Relaxed surfaces of La2MgNiO6 (R-3)

Miller indices refer to the conventional cell with roughly a = 5.5 Å, c = 13.2 Å. A slab's termination, or an adsorbate's site, needn't be the most stable one. Unless it was free, the lattice is the bulk crystal's, which may come from another functional.

A (01-12) slab (6 La, 3 Mg, 3 Ni and 18 O atoms), relaxed in r2SCAN+rVV10+U:
30
Lattice="5.3947 0 0 0 5.4549 0 0 0 27.2978" pbc="T T F"
O 2.792 3.307 7.762
La 2.793 5.332 8.164
O 1.413 1.236 9.63
O 4.178 1.228 9.617
Mg 2.797 2.72 9.662
Ni 0.1 0.04 9.968
O 1.426 4.229 10.093
O 4.174 4.224 10.084
La 0.091 2.787 11.643
O 0.096 0.351 11.709
La 2.794 0.025 11.774
O 2.827 2.445 11.789
O 1.462 3.985 13.42
O 4.071 4.088 13.427
Mg 0.121 0 13.649
Ni 2.818 2.727 13.649
O 1.566 1.367 13.871
O 4.175 1.47 13.877
O 2.81 3.01 15.509
La 2.843 5.43 15.524
O 0.146 5.103 15.588
La 0.152 2.668 15.655
O 1.463 1.231 17.214
O 4.211 1.226 17.205
Ni 0.143 5.415 17.329
Mg 2.84 2.735 17.636
O 1.459 4.226 17.68
O 4.224 4.219 17.668
La 2.844 0.123 19.134
O 2.845 2.148 19.536

A (01-12) slab (10 La, 5 Mg, 5 Ni and 30 O atoms), relaxed in r2SCAN+rVV10+U with the first 18 atoms held:
50
Lattice="5.3947 0 0 0 5.4549 0 0 0 34.9688" pbc="T T F"
O 1.651 1.292 13.844
O 4.254 1.556 13.826
O 2.835 2.992 15.491
La 2.842 0 15.571
La 0.158 2.727 15.562
O 0.165 5.19 15.642
O 4.141 1.171 17.307
O 1.349 1.436 17.29
Ni 0.182 0 17.484
Mg 2.879 2.727 17.484
O 4.409 4.019 17.679
O 1.617 4.284 17.662
O 0.198 0.265 19.326
La 2.916 0 19.397
La 0.205 2.727 19.407
O 2.923 2.463 19.478
O 1.504 3.899 21.143
O 4.107 4.163 21.125
O 2.768 3.311 7.761
La 2.766 5.336 8.165
O 4.14 1.223 9.64
O 1.375 1.261 9.637
Mg 2.774 2.727 9.66
Ni 0.08 0.045 9.97
O 1.419 4.248 10.082
O 4.168 4.218 10.066
La 0.062 2.781 11.618
O 0.085 0.335 11.717
La 2.774 0.033 11.776
O 2.824 2.474 11.781
O 1.381 3.902 13.446
O 3.994 4.165 13.456
Ni 2.821 2.731 13.633
Mg 0.121 5.452 13.689
Mg 0.243 0.003 21.279
Ni 2.937 2.724 21.335
O 1.764 1.29 21.512
O 4.377 1.553 21.522
O 2.934 2.981 23.188
La 2.984 5.422 23.192
O 0.279 5.12 23.251
La 0.301 2.674 23.351
O 1.59 1.237 24.903
O 4.339 1.207 24.887
Ni 0.284 5.41 24.999
Mg 2.984 2.727 25.309
O 1.618 4.232 25.328
O 4.383 4.194 25.331
La 2.992 0.119 26.803
O 2.99 2.144 27.208
